Relaxed structures from a DFT study of the reaction OH* + EtSH → SEt* + H2O (surface group's replacement) on hydroxylated monoclinic ZrO2(-111), with 4.5 bridging OH per nm²

They can include metastable forms and reference structures, such as a clean host or a free molecule. Learned potentials proposed many of the starting structures, and made any amorphous part.

A slab (C2H16O77SZr36), relaxed in r2SCAN+rVV10 with the first 45 atoms held:
132
Lattice="11.9703 0 0 -4.9808 11.1149 0 0 0 27.5" pbc="T T F"
H 0.136 2.003 6.001
H 6.455 5.707 6.001
H 0.808 9.414 6
H 7.439 2.71 6.131
H 1.79 6.416 6.131
H -3.862 10.115 6.135
O -0.314 2.757 6.399
O 6.005 6.461 6.4
O 0.357 10.167 6.4
O 7.946 3.331 6.665
O 2.297 7.037 6.664
O -3.355 10.739 6.665
O 10.665 0.424 7.316
O 5.014 4.129 7.315
O -0.636 7.834 7.316
O 4.15 0.677 7.63
O 8.146 0.699 7.563
Zr 9.684 2.355 7.648
O -1.501 4.382 7.631
O 2.496 4.404 7.561
Zr 4.033 6.059 7.648
O -3.154 8.109 7.562
O 4.819 8.087 7.63
Zr -1.617 9.764 7.648
Zr 3.741 2.632 8.046
Zr -1.91 6.337 8.046
Zr 4.411 10.042 8.046
Zr 6.226 0.108 8.101
Zr 0.575 3.813 8.1
Zr 6.894 7.518 8.101
O 1.75 2.014 8.175
O 8.07 5.719 8.178
O 2.42 9.424 8.178
Zr 0.501 0.4 8.405
Zr 6.821 4.106 8.405
Zr 1.17 7.811 8.405
O 5.89 2.14 8.743
O 0.24 5.845 8.743
O 6.559 9.55 8.743
O -0.659 2.231 9.026
O 5.661 5.936 9.027
O 0.01 9.641 9.027
O 8.57 3.07 9.241
O 2.919 6.775 9.241
O -2.731 10.48 9.24
O 3.796 3.007 9.99
O -1.85 6.721 9.984
O 4.467 10.43 9.984
O 6.681 0.196 10.319
O 1.037 3.897 10.318
O 7.352 7.604 10.312
O 0.245 0.317 10.547
O 6.562 4.02 10.544
O 0.909 7.724 10.545
Zr 5.562 2.034 10.845
Zr -0.086 5.733 10.846
Zr 6.225 9.441 10.839
O 4.246 0.465 11.029
O -1.405 4.17 11.005
O 4.915 7.871 11.008
Zr -0.28 2.34 11.177
Zr 6.034 6.044 11.17
Zr 0.388 9.747 11.169
Zr 8.621 3.559 11.262
Zr 2.967 7.259 11.261
Zr -2.68 10.971 11.27
O 9.746 1.727 11.429
O 4.091 5.43 11.416
O -1.56 9.141 11.428
Zr 8.422 0.16 11.582
Zr 2.774 3.864 11.59
Zr -2.876 7.566 11.569
O 1.781 1.873 11.896
O 8.094 5.58 11.882
O 2.451 9.282 11.877
O 7.306 1.998 12.113
O 1.65 5.7 12.11
O -4 9.403 12.099
O 4.552 2.895 12.441
O -1.117 6.594 12.432
O 5.193 10.278 12.429
O -0.216 2.871 13.194
O 6.091 6.54 13.198
O 0.458 10.234 13.195
O 9.004 3.671 13.399
O 3.338 7.359 13.395
O -2.314 11.062 13.444
O 8.099 0.048 13.686
O 2.451 3.759 13.687
O -3.212 7.466 13.669
Zr 1.52 1.792 14.044
Zr 7.844 5.491 14.026
Zr 2.209 9.18 14.02
O 0.251 0.175 14.163
Zr 7.785 2.09 14.329
O 6.598 3.885 14.266
Zr 2.099 5.785 14.338
O 0.929 7.595 14.258
Zr -3.56 9.487 14.279
Zr 4.605 3.269 14.381
Zr -1.063 6.988 14.369
Zr 5.266 10.675 14.364
O 9.839 1.513 14.804
Zr -1.339 3.569 14.785
O 0.163 5.21 14.81
O 4.188 5.225 14.8
Zr 4.961 7.239 14.79
O -1.5 8.953 14.815
Zr -0.624 10.978 14.785
O 5.865 1.493 14.866
O 6.511 8.909 14.855
O 3.35 1.753 15.072
O -2.338 5.501 15.124
O 3.999 9.168 15.116
O 0.386 2.591 15.737
O 6.711 6.279 15.765
O 1.088 9.963 15.762
O 8.675 3.154 16.032
O 2.988 6.849 16.027
H 7.215 6.89 16.312
H 1.595 10.552 16.33
H 8.222 3.906 16.432
H 2.533 7.597 16.431
H 0.341 1.945 16.452
S -2.754 10.751 16.651
H -2.591 8.349 16.903
H 6.971 8.966 17.448
C -2.848 9.173 17.578
C 7.756 8.962 18.209
H -2.068 9.199 18.342
H 7.722 8.009 18.746
H 7.528 9.757 18.92

A slab (C2H16O77SZr36), relaxed in r2SCAN+rVV10 with the first 45 atoms held:
132
Lattice="11.9703 0 0 -4.9808 11.1149 0 0 0 27.5" pbc="T T F"
H 0.136 2.003 6.001
H 6.455 5.707 6.001
H 0.808 9.414 6
H 7.439 2.71 6.131
H 1.79 6.416 6.131
H -3.862 10.115 6.135
O -0.314 2.757 6.399
O 6.005 6.461 6.4
O 0.357 10.167 6.4
O 7.946 3.331 6.665
O 2.297 7.037 6.664
O -3.355 10.739 6.665
O 10.665 0.424 7.316
O 5.014 4.129 7.315
O -0.636 7.834 7.316
O 4.15 0.677 7.63
O 8.146 0.699 7.563
Zr 9.684 2.355 7.648
O -1.501 4.382 7.631
O 2.496 4.404 7.561
Zr 4.033 6.059 7.648
O -3.154 8.109 7.562
O 4.819 8.087 7.63
Zr -1.617 9.764 7.648
Zr 3.741 2.632 8.046
Zr -1.91 6.337 8.046
Zr 4.411 10.042 8.046
Zr 6.226 0.108 8.101
Zr 0.575 3.813 8.1
Zr 6.894 7.518 8.101
O 1.75 2.014 8.175
O 8.07 5.719 8.178
O 2.42 9.424 8.178
Zr 0.501 0.4 8.405
Zr 6.821 4.106 8.405
Zr 1.17 7.811 8.405
O 5.89 2.14 8.743
O 0.24 5.845 8.743
O 6.559 9.55 8.743
O -0.659 2.231 9.026
O 5.661 5.936 9.027
O 0.01 9.641 9.027
O 8.57 3.07 9.241
O 2.919 6.775 9.241
O -2.731 10.48 9.24
O 3.795 3.004 9.987
O -1.853 6.72 9.988
O 4.465 10.423 9.989
O 6.683 0.193 10.324
O 1.033 3.904 10.313
O 7.355 7.603 10.317
O 0.24 0.315 10.544
O 6.56 4.017 10.546
O 0.91 7.728 10.547
Zr 5.564 2.03 10.845
Zr -0.089 5.737 10.843
Zr 6.229 9.44 10.844
O 4.251 0.46 11.037
O -1.406 4.17 11.012
O 4.918 7.872 11.014
Zr -0.285 2.343 11.167
Zr 6.038 6.043 11.168
Zr 0.386 9.752 11.191
Zr 8.619 3.554 11.263
Zr 2.969 7.258 11.255
Zr -2.686 10.969 11.262
O 9.743 1.725 11.418
O 4.09 5.43 11.409
O -1.558 9.139 11.428
Zr 8.427 0.16 11.59
Zr 2.771 3.867 11.58
Zr -2.877 7.568 11.585
O 1.769 1.881 11.878
O 8.098 5.575 11.881
O 2.453 9.282 11.88
O 7.304 1.991 12.115
O 1.649 5.703 12.11
O -3.999 9.403 12.106
O 4.537 2.893 12.433
O -1.106 6.59 12.44
O 5.213 10.294 12.44
O -0.234 2.842 13.196
O 6.096 6.523 13.195
O 0.468 10.219 13.246
O 8.986 3.655 13.398
O 3.346 7.356 13.386
O -2.329 11.087 13.389
O 8.098 0.034 13.697
O 2.439 3.76 13.678
O -3.212 7.448 13.683
Zr 1.508 1.79 14.02
Zr 7.848 5.474 14.023
Zr 2.236 9.164 14.01
O 0.263 0.18 14.256
Zr 7.761 2.073 14.341
O 6.587 3.871 14.286
Zr 2.119 5.79 14.328
O 0.949 7.593 14.272
Zr -3.537 9.492 14.322
Zr 4.593 3.261 14.371
Zr -1.053 6.971 14.376
Zr 5.277 10.67 14.382
O 5.816 1.462 14.79
O 9.836 1.516 14.787
Zr -1.357 3.542 14.792
O 4.184 5.215 14.794
Zr 4.986 7.236 14.79
O -1.48 8.928 14.77
Zr -0.715 11 14.779
O 0.197 5.204 14.873
O 6.531 8.896 14.873
O 3.297 1.791 15.122
O -2.324 5.47 15.114
O 4.034 9.143 15.084
O 0.379 2.565 15.764
O 6.721 6.264 15.766
O 8.657 3.138 16.029
O 3.037 6.86 16.027
O -2.662 10.546 16.028
H 0.894 3.18 16.298
H 7.233 6.894 16.285
H 1.861 0.171 16.442
H 8.198 3.882 16.437
H 2.642 7.65 16.415
S 1.083 10.025 16.432
H 0.445 7.703 16.679
C 0.305 8.599 17.292
H -0.763 8.81 17.351
H 1.975 8.168 18.611
C 0.908 8.392 18.669
H 0.413 7.557 19.172
H 0.787 9.284 19.282

A slab (C2H16O77SZr36), relaxed in r2SCAN+rVV10 with the first 45 atoms held:
132
Lattice="11.9703 0 0 -4.9808 11.1149 0 0 0 27.5" pbc="T T F"
H 0.136 2.003 6.001
H 6.455 5.707 6.001
H 0.808 9.414 6
H 7.439 2.711 6.131
H 1.79 6.416 6.131
H -3.862 10.115 6.135
O -0.314 2.757 6.399
O 6.005 6.461 6.4
O 0.357 10.167 6.4
O 7.946 3.331 6.665
O 2.297 7.037 6.664
O -3.355 10.739 6.665
O 10.665 0.424 7.316
O 5.014 4.129 7.315
O -0.636 7.834 7.316
O 4.149 0.677 7.63
O 8.146 0.699 7.563
Zr 9.684 2.355 7.648
O -1.501 4.382 7.631
O 2.496 4.404 7.561
Zr 4.033 6.059 7.648
O -3.155 8.109 7.562
O 4.819 8.087 7.63
Zr -1.617 9.764 7.647
Zr 3.741 2.632 8.046
Zr -1.91 6.337 8.046
Zr 4.411 10.042 8.046
Zr 6.226 0.108 8.101
Zr 0.575 3.813 8.1
Zr 6.894 7.518 8.101
O 1.751 2.014 8.175
O 8.07 5.719 8.178
O 2.42 9.424 8.178
Zr 0.501 0.4 8.405
Zr 6.821 4.106 8.405
Zr 1.17 7.811 8.405
O 5.89 2.14 8.743
O 0.24 5.845 8.743
O 6.559 9.55 8.743
O -0.659 2.231 9.026
O 5.661 5.936 9.027
O 0.01 9.641 9.027
O 8.57 3.07 9.241
O 2.919 6.775 9.241
O -2.731 10.48 9.241
O 3.795 3.007 9.99
O -1.85 6.72 9.984
O 4.467 10.429 9.984
O 6.681 0.196 10.319
O 1.037 3.897 10.318
O 7.352 7.604 10.313
O 0.245 0.317 10.547
O 6.562 4.02 10.544
O 0.909 7.724 10.545
Zr 5.562 2.034 10.846
Zr -0.086 5.733 10.846
Zr 6.225 9.441 10.839
O 4.246 0.464 11.029
O -1.405 4.17 11.005
O 4.915 7.871 11.009
Zr -0.28 2.34 11.177
Zr 6.035 6.044 11.17
Zr 0.389 9.747 11.168
Zr 8.621 3.559 11.262
Zr 2.967 7.259 11.262
Zr -2.68 10.97 11.27
O 9.746 1.727 11.428
O 4.091 5.43 11.416
O -1.56 9.141 11.427
Zr 8.423 0.16 11.583
Zr 2.774 3.864 11.59
Zr -2.876 7.566 11.569
O 1.781 1.872 11.896
O 8.095 5.58 11.882
O 2.451 9.282 11.877
O 7.306 1.998 12.112
O 1.65 5.7 12.111
O -4 9.404 12.099
O 4.551 2.894 12.44
O -1.117 6.594 12.432
O 5.196 10.281 12.43
O -0.217 2.868 13.194
O 6.091 6.538 13.198
O 0.458 10.233 13.195
O 9.004 3.67 13.399
O 3.339 7.359 13.396
O -2.315 11.061 13.445
O 8.099 0.048 13.686
O 2.451 3.759 13.687
O -3.213 7.465 13.669
Zr 1.52 1.793 14.044
Zr 7.844 5.491 14.026
Zr 2.209 9.18 14.021
O 0.254 0.175 14.176
Zr 7.785 2.09 14.329
O 6.598 3.884 14.264
Zr 2.1 5.784 14.339
O 0.93 7.594 14.26
Zr -3.56 9.486 14.282
Zr 4.605 3.269 14.381
Zr -1.062 6.988 14.368
Zr 5.265 10.674 14.365
O 9.839 1.513 14.803
Zr -1.339 3.568 14.786
O 0.163 5.209 14.809
O 4.189 5.224 14.798
Zr 4.962 7.239 14.79
O -1.5 8.951 14.813
Zr -0.624 10.979 14.785
O 5.865 1.493 14.866
O 6.51 8.906 14.854
O 3.348 1.753 15.072
O -2.338 5.5 15.124
O 3.999 9.169 15.116
O 0.384 2.592 15.738
O 6.71 6.275 15.765
O 1.088 9.964 15.762
O 8.674 3.154 16.033
O 2.991 6.848 16.027
H 7.216 6.881 16.318
H 1.594 10.553 16.33
H 8.222 3.906 16.432
H 2.537 7.597 16.431
H 0.334 1.946 16.452
S -2.737 10.742 16.657
H -2.498 8.352 16.937
H 7.036 8.899 17.445
C -2.791 9.173 17.601
C 7.811 8.923 18.216
H -2.025 9.234 18.376
H 7.8 7.973 18.758
H 7.549 9.715 18.917

A slab (C2H18O78SZr36), relaxed in r2SCAN+rVV10 with the first 45 atoms held:
135
Lattice="11.9703 0 0 -4.9808 11.1149 0 0 0 25" pbc="T T F"
H 0.136 2.003 6.001
H 6.455 5.707 6.001
H 0.808 9.414 6
H 7.439 2.711 6.131
H 1.79 6.416 6.131
H -3.862 10.115 6.135
O -0.314 2.757 6.399
O 6.005 6.461 6.4
O 0.357 10.167 6.4
O 7.946 3.331 6.665
O 2.297 7.037 6.664
O -3.355 10.739 6.665
O 10.665 0.424 7.316
O 5.014 4.129 7.315
O -0.636 7.834 7.316
O 4.149 0.677 7.63
O 8.146 0.699 7.563
Zr 9.684 2.355 7.648
O -1.501 4.382 7.631
O 2.496 4.404 7.561
Zr 4.033 6.059 7.648
O -3.155 8.109 7.562
O 4.819 8.087 7.63
Zr -1.617 9.764 7.647
Zr 3.741 2.632 8.046
Zr -1.91 6.337 8.046
Zr 4.411 10.042 8.046
Zr 6.226 0.108 8.101
Zr 0.575 3.813 8.1
Zr 6.894 7.518 8.101
O 1.751 2.014 8.175
O 8.07 5.719 8.178
O 2.42 9.424 8.178
Zr 0.501 0.4 8.405
Zr 6.821 4.106 8.405
Zr 1.17 7.811 8.405
O 5.89 2.14 8.743
O 0.24 5.845 8.743
O 6.559 9.55 8.743
O -0.659 2.231 9.026
O 5.661 5.936 9.027
O 0.01 9.641 9.027
O 8.57 3.07 9.241
O 2.919 6.775 9.241
O -2.731 10.48 9.241
O 3.799 3.017 9.986
O -1.855 6.722 9.993
O 4.468 10.42 9.989
O 6.687 0.194 10.314
O 1.031 3.906 10.319
O 7.362 7.607 10.326
O 0.241 0.312 10.545
O 6.563 4.021 10.546
O 0.912 7.727 10.546
Zr 5.562 2.029 10.843
Zr 6.236 9.437 10.845
Zr -0.101 5.744 10.86
O 4.245 0.466 11.004
O -1.409 4.167 11.012
O 4.918 7.874 11.01
Zr -0.283 2.342 11.162
Zr 6.041 6.048 11.17
Zr 0.387 9.75 11.167
Zr 8.617 3.553 11.262
Zr 2.971 7.261 11.258
Zr -2.681 10.969 11.257
O 9.742 1.722 11.417
O 4.094 5.432 11.419
O -1.557 9.141 11.422
Zr 8.426 0.157 11.583
Zr 2.772 3.866 11.577
Zr -2.858 7.562 11.609
O 1.772 1.881 11.874
O 8.097 5.578 11.892
O 2.45 9.284 11.882
O 7.298 1.988 12.11
O 1.655 5.704 12.111
O -3.992 9.403 12.122
O 4.537 2.878 12.44
O 5.211 10.287 12.443
O -1.111 6.581 12.464
O -0.228 2.835 13.191
O 6.089 6.541 13.197
O 0.464 10.269 13.186
O 8.985 3.64 13.392
O 3.348 7.372 13.394
O -2.313 11.102 13.386
O 8.099 0.046 13.693
O 2.444 3.757 13.681
O -3.212 7.452 13.722
Zr 1.523 1.788 14.017
Zr 7.846 5.477 14.023
Zr 2.197 9.188 14.013
O 0.269 0.182 14.266
Zr 7.763 2.079 14.328
O 6.583 3.879 14.26
Zr 2.109 5.792 14.311
O 0.937 7.594 14.253
Zr -3.536 9.504 14.318
Zr 4.596 3.267 14.375
Zr 5.269 10.666 14.381
Zr -1.057 6.974 14.453
O -1.457 8.972 14.706
O 9.84 1.511 14.803
Zr -1.351 3.528 14.776
O 4.181 5.222 14.8
Zr 4.972 7.245 14.786
Zr -0.686 10.976 14.759
O 5.839 1.488 14.869
O 0.206 5.184 14.867
O 6.509 8.903 14.869
O 3.317 1.777 15.118
O -2.332 5.427 15.098
O 3.987 9.171 15.122
O 0.392 2.564 15.767
O 6.711 6.266 15.767
O 1.042 9.963 15.785
O 8.628 3.121 16.04
O 2.99 6.846 16.036
O -2.627 10.539 16.028
H 0.902 3.223 16.251
H 7.227 6.905 16.272
H 1.551 10.619 16.275
H 1.903 0.169 16.442
H 8.162 3.874 16.421
H 2.56 7.627 16.403
H 0.104 8.429 17.014
S -0.853 7.507 17.262
H 0.94 5.909 17.359
H -1.295 4.688 17.518
C 0.155 6.205 18.053
C -0.753 5.039 18.399
H -0.169 4.208 18.798
H 0.612 6.626 18.949
H -1.498 5.322 19.145

A slab (C2H18O78SZr36), relaxed in r2SCAN+rVV10 with the first 45 atoms held:
135
Lattice="11.9703 0 0 -4.9808 11.1149 0 0 0 25" pbc="T T F"
H 0.136 2.003 6.001
H 6.455 5.707 6.001
H 0.808 9.414 6
H 7.439 2.711 6.131
H 1.79 6.416 6.131
H -3.862 10.115 6.135
O -0.314 2.757 6.399
O 6.005 6.461 6.4
O 0.357 10.167 6.4
O 7.946 3.331 6.665
O 2.297 7.037 6.664
O -3.355 10.739 6.665
O 10.665 0.424 7.316
O 5.014 4.129 7.315
O -0.636 7.834 7.316
O 4.149 0.677 7.63
O 8.146 0.699 7.563
Zr 9.684 2.355 7.648
O -1.501 4.382 7.631
O 2.496 4.404 7.561
Zr 4.033 6.059 7.648
O -3.155 8.109 7.562
O 4.819 8.087 7.63
Zr -1.617 9.764 7.647
Zr 3.741 2.632 8.046
Zr -1.91 6.337 8.046
Zr 4.411 10.042 8.046
Zr 6.226 0.108 8.101
Zr 0.575 3.813 8.1
Zr 6.894 7.518 8.101
O 1.751 2.014 8.175
O 8.07 5.719 8.178
O 2.42 9.424 8.178
Zr 0.501 0.4 8.405
Zr 6.821 4.106 8.405
Zr 1.17 7.811 8.405
O 5.89 2.14 8.743
O 0.24 5.845 8.743
O 6.559 9.55 8.743
O -0.659 2.231 9.026
O 5.661 5.936 9.027
O 0.01 9.641 9.027
O 8.57 3.07 9.241
O 2.919 6.775 9.241
O -2.731 10.48 9.241
O 3.789 2.996 9.997
O -1.848 6.722 9.99
O 4.466 10.428 9.977
O 6.674 0.202 10.312
O 1.039 3.893 10.33
O 7.353 7.593 10.306
O 0.248 0.321 10.543
O 6.561 4.019 10.544
O 0.909 7.719 10.545
Zr 5.554 2.032 10.848
Zr 6.232 9.437 10.836
Zr -0.089 5.738 10.857
O -1.399 4.175 11.02
O 4.921 7.871 11.029
O 4.243 0.46 11.051
Zr -0.279 2.338 11.177
Zr 6.039 6.038 11.169
Zr 0.396 9.744 11.156
Zr 8.621 3.565 11.256
Zr 2.973 7.251 11.252
Zr -2.686 10.952 11.285
O 9.739 1.741 11.407
O 4.083 5.42 11.403
O -1.551 9.138 11.439
Zr 8.426 0.173 11.566
Zr 2.773 3.854 11.605
Zr -2.876 7.569 11.576
O 2.47 9.281 11.846
O 1.777 1.85 11.922
O 8.105 5.586 11.882
O 7.302 2.005 12.109
O 1.651 5.695 12.123
O -4.006 9.396 12.076
O 5.221 10.346 12.405
O 4.547 2.891 12.458
O -1.104 6.604 12.458
O -0.236 2.814 13.208
O 6.078 6.461 13.191
O 0.487 10.234 13.175
O 8.987 3.673 13.394
O 3.346 7.358 13.388
O -2.356 11.034 13.502
O 8.102 0.048 13.663
O 2.433 3.742 13.71
O -3.195 7.463 13.684
Zr 7.833 5.482 14.028
Zr 2.235 9.175 13.991
Zr 1.503 1.76 14.065
Zr 7.794 2.096 14.316
O 6.589 3.879 14.316
Zr 2.099 5.788 14.332
O 0.926 7.605 14.252
Zr 5.247 10.665 14.348
O 0.266 0.15 14.412
Zr 4.588 3.256 14.402
Zr -1.064 7.017 14.401
Zr -3.582 9.429 14.363
O 6.382 8.839 14.614
O 5.859 1.486 14.84
O 9.827 1.528 14.776
Zr -1.351 3.567 14.795
O 4.174 5.203 14.813
Zr 4.963 7.248 14.772
Zr -0.558 10.981 14.76
O 0.174 5.23 14.866
O -1.499 9.021 14.885
O 3.315 1.721 15.127
O -2.326 5.494 15.111
O 3.975 9.192 15.139
O 1.192 9.966 15.708
O 0.368 2.606 15.775
O 6.738 6.34 15.759
O 8.687 3.158 16.033
O 2.984 6.855 16.022
H 7.275 7.001 16.217
H 1.696 10.568 16.262
H 0.883 3.178 16.353
H 8.236 3.911 16.433
H 2.539 7.622 16.399
O -3.613 9.401 16.454
H 0.008 8.142 16.825
H 7.515 9.638 16.853
H -2.425 10.266 17.127
H -1.618 7.92 17.525
S -1.235 10.937 17.492
C -0.577 8.165 17.746
H -0.179 7.411 18.43
C -0.467 9.536 18.391
H 0.578 9.819 18.522
H -0.93 9.536 19.378

A slab (C2H18O78SZr36), relaxed in r2SCAN+rVV10 with the first 45 atoms held:
135
Lattice="11.9703 0 0 -4.9808 11.1149 0 0 0 25" pbc="T T F"
H 0.136 2.003 6.001
H 6.455 5.707 6.001
H 0.808 9.414 6
H 7.439 2.711 6.131
H 1.79 6.416 6.131
H -3.862 10.115 6.135
O -0.314 2.757 6.399
O 6.005 6.461 6.4
O 0.357 10.167 6.4
O 7.946 3.331 6.665
O 2.297 7.037 6.664
O -3.355 10.739 6.665
O 10.665 0.424 7.316
O 5.014 4.129 7.315
O -0.636 7.834 7.316
O 4.149 0.677 7.63
O 8.146 0.699 7.563
Zr 9.684 2.355 7.648
O -1.501 4.382 7.631
O 2.496 4.404 7.561
Zr 4.033 6.059 7.648
O -3.155 8.109 7.562
O 4.819 8.087 7.63
Zr -1.617 9.764 7.647
Zr 3.741 2.632 8.046
Zr -1.91 6.337 8.046
Zr 4.411 10.042 8.046
Zr 6.226 0.108 8.101
Zr 0.575 3.813 8.1
Zr 6.894 7.518 8.101
O 1.751 2.014 8.175
O 8.07 5.719 8.178
O 2.42 9.424 8.178
Zr 0.501 0.4 8.405
Zr 6.821 4.106 8.405
Zr 1.17 7.811 8.405
O 5.89 2.14 8.743
O 0.24 5.845 8.743
O 6.559 9.55 8.743
O -0.659 2.231 9.026
O 5.661 5.936 9.027
O 0.01 9.641 9.027
O 8.57 3.07 9.241
O 2.919 6.775 9.241
O -2.731 10.48 9.241
O 3.799 3.016 9.986
O -1.855 6.721 9.992
O 4.468 10.42 9.99
O 6.687 0.195 10.316
O 1.031 3.904 10.318
O 7.361 7.607 10.325
O 0.241 0.311 10.545
O 6.563 4.02 10.546
O 0.911 7.727 10.546
Zr 5.563 2.03 10.843
Zr 6.235 9.437 10.845
Zr -0.099 5.743 10.858
O 4.245 0.466 11.003
O -1.408 4.167 11.013
O 4.918 7.874 11.01
Zr -0.283 2.341 11.163
Zr 6.04 6.048 11.171
Zr 0.388 9.75 11.167
Zr 8.618 3.554 11.262
Zr 2.97 7.261 11.259
Zr -2.68 10.969 11.257
O 9.74 1.723 11.418
O 4.094 5.431 11.42
O -1.557 9.14 11.422
Zr 8.426 0.157 11.586
Zr 2.772 3.866 11.577
Zr -2.86 7.562 11.606
O 1.773 1.88 11.873
O 8.096 5.578 11.891
O 2.449 9.284 11.885
O 7.301 1.991 12.112
O 1.655 5.703 12.107
O -3.993 9.404 12.122
O 4.537 2.876 12.438
O 5.214 10.29 12.445
O -1.114 6.581 12.461
O -0.231 2.822 13.191
O 6.092 6.542 13.197
O 0.459 10.266 13.185
O 8.992 3.655 13.397
O 3.344 7.369 13.393
O -2.316 11.1 13.388
O 8.097 0.046 13.694
O 2.443 3.753 13.679
O -3.215 7.451 13.718
Zr 1.522 1.789 14.016
Zr 7.844 5.482 14.026
Zr 2.194 9.187 14.021
O 0.935 7.589 14.25
O 0.27 0.18 14.277
Zr 7.765 2.081 14.327
O 6.586 3.879 14.255
Zr 2.106 5.788 14.316
Zr -3.536 9.504 14.314
Zr 4.598 3.265 14.373
Zr -1.055 6.977 14.443
Zr 5.27 10.667 14.384
O -1.467 8.967 14.712
O 9.838 1.513 14.804
Zr -1.349 3.537 14.776
O 0.193 5.165 14.828
O 4.182 5.22 14.785
Zr 4.963 7.243 14.785
Zr -0.682 10.974 14.76
O 5.842 1.491 14.869
O 6.512 8.9 14.879
O 3.319 1.774 15.118
O -2.336 5.45 15.132
O 3.988 9.172 15.121
O 0.391 2.566 15.768
O 6.689 6.248 15.768
O 1.033 9.965 15.776
O 8.629 3.127 16.041
O 2.994 6.832 16.026
O -2.618 10.541 16.042
H 0.905 3.218 16.256
H 7.192 6.892 16.277
H 1.548 10.609 16.274
H 1.913 0.184 16.435
H 8.153 3.879 16.412
H 2.532 7.568 16.444
H -3.238 7.859 16.941
S -0.403 7.255 17.265
H -0.608 8.58 17.372
H -2.12 5.725 17.739
C -3.059 7.656 18
C -1.893 6.703 18.167
H 8.007 7.237 18.447
H -2.857 8.622 18.463
H -1.63 6.572 19.216

A slab (C2H18O78SZr36), relaxed in r2SCAN+rVV10 with the first 45 atoms held:
135
Lattice="11.9703 0 0 -4.9808 11.1149 0 0 0 25" pbc="T T F"
H 0.136 2.003 6.001
H 6.455 5.707 6.001
H 0.808 9.414 6
H 7.439 2.71 6.131
H 1.79 6.416 6.131
H -3.862 10.115 6.135
O -0.314 2.757 6.399
O 6.005 6.461 6.4
O 0.357 10.167 6.4
O 7.946 3.331 6.665
O 2.297 7.037 6.664
O -3.355 10.739 6.665
O 10.665 0.424 7.316
O 5.014 4.129 7.315
O -0.636 7.834 7.316
O 4.15 0.677 7.63
O 8.146 0.699 7.563
Zr 9.684 2.355 7.648
O -1.501 4.382 7.631
O 2.496 4.404 7.561
Zr 4.033 6.059 7.648
O -3.154 8.109 7.562
O 4.819 8.087 7.63
Zr -1.617 9.764 7.648
Zr 3.741 2.632 8.046
Zr -1.91 6.337 8.046
Zr 4.411 10.042 8.046
Zr 6.226 0.108 8.101
Zr 0.575 3.813 8.1
Zr 6.894 7.518 8.101
O 1.75 2.014 8.175
O 8.07 5.719 8.178
O 2.42 9.424 8.178
Zr 0.501 0.4 8.405
Zr 6.821 4.106 8.405
Zr 1.17 7.811 8.405
O 5.89 2.14 8.743
O 0.24 5.845 8.743
O 6.559 9.55 8.743
O -0.659 2.231 9.026
O 5.661 5.936 9.027
O 0.01 9.641 9.027
O 8.57 3.07 9.241
O 2.919 6.775 9.241
O -2.731 10.48 9.24
O 3.798 3.016 9.986
O -1.855 6.721 9.993
O 4.469 10.42 9.989
O 6.687 0.194 10.314
O 1.031 3.906 10.319
O 7.362 7.607 10.326
O 0.241 0.311 10.545
O 6.562 4.021 10.546
O 0.911 7.727 10.546
Zr 5.562 2.03 10.843
Zr 6.236 9.437 10.845
Zr -0.1 5.744 10.86
O 4.245 0.466 11.004
O -1.409 4.167 11.012
O 4.918 7.874 11.009
Zr -0.284 2.342 11.163
Zr 6.041 6.048 11.17
Zr 0.387 9.75 11.167
Zr 8.618 3.553 11.262
Zr 2.971 7.261 11.257
Zr -2.681 10.969 11.257
O 9.741 1.722 11.416
O 4.093 5.432 11.419
O -1.557 9.141 11.421
Zr 8.426 0.157 11.583
Zr 2.772 3.866 11.577
Zr -2.858 7.562 11.609
O 1.771 1.881 11.873
O 8.097 5.578 11.892
O 2.45 9.283 11.881
O 7.298 1.988 12.111
O 1.654 5.704 12.112
O -3.992 9.403 12.122
O 4.538 2.878 12.44
O 5.211 10.287 12.443
O -1.11 6.582 12.463
O -0.229 2.832 13.191
O 6.088 6.538 13.197
O 0.463 10.267 13.186
O 8.984 3.64 13.392
O 3.347 7.372 13.394
O -2.314 11.102 13.386
O 8.098 0.045 13.692
O 2.443 3.756 13.68
O -3.213 7.452 13.721
Zr 1.522 1.789 14.016
Zr 7.844 5.478 14.023
Zr 2.196 9.187 14.012
O 0.269 0.181 14.269
Zr 7.764 2.079 14.327
O 6.584 3.878 14.265
Zr 2.109 5.792 14.31
O 0.937 7.593 14.254
Zr -3.536 9.504 14.317
Zr 4.596 3.266 14.376
Zr 5.269 10.665 14.381
Zr -1.058 6.973 14.453
O -1.458 8.972 14.703
O 9.839 1.51 14.8
Zr -1.353 3.529 14.778
O 4.18 5.221 14.799
Zr 4.97 7.245 14.787
Zr -0.687 10.976 14.759
O 5.839 1.487 14.868
O 0.206 5.183 14.868
O 6.508 8.903 14.869
O 3.317 1.777 15.119
O -2.333 5.428 15.099
O 3.986 9.171 15.122
O 0.39 2.564 15.767
O 6.71 6.267 15.767
O 1.041 9.963 15.785
O 8.639 3.122 16.039
O 2.995 6.846 16.036
O -2.622 10.539 16.028
H 0.899 3.222 16.253
H 7.224 6.907 16.272
H 1.549 10.619 16.275
H 1.909 0.17 16.442
H 8.178 3.877 16.423
H 2.568 7.628 16.404
H 0.101 8.437 17.002
S -0.853 7.513 17.259
H 0.942 5.916 17.359
H -1.28 4.684 17.553
C 0.162 6.221 18.056
C -0.742 5.059 18.426
H -0.154 4.24 18.845
H 0.628 6.654 18.942
H -1.488 5.355 19.164
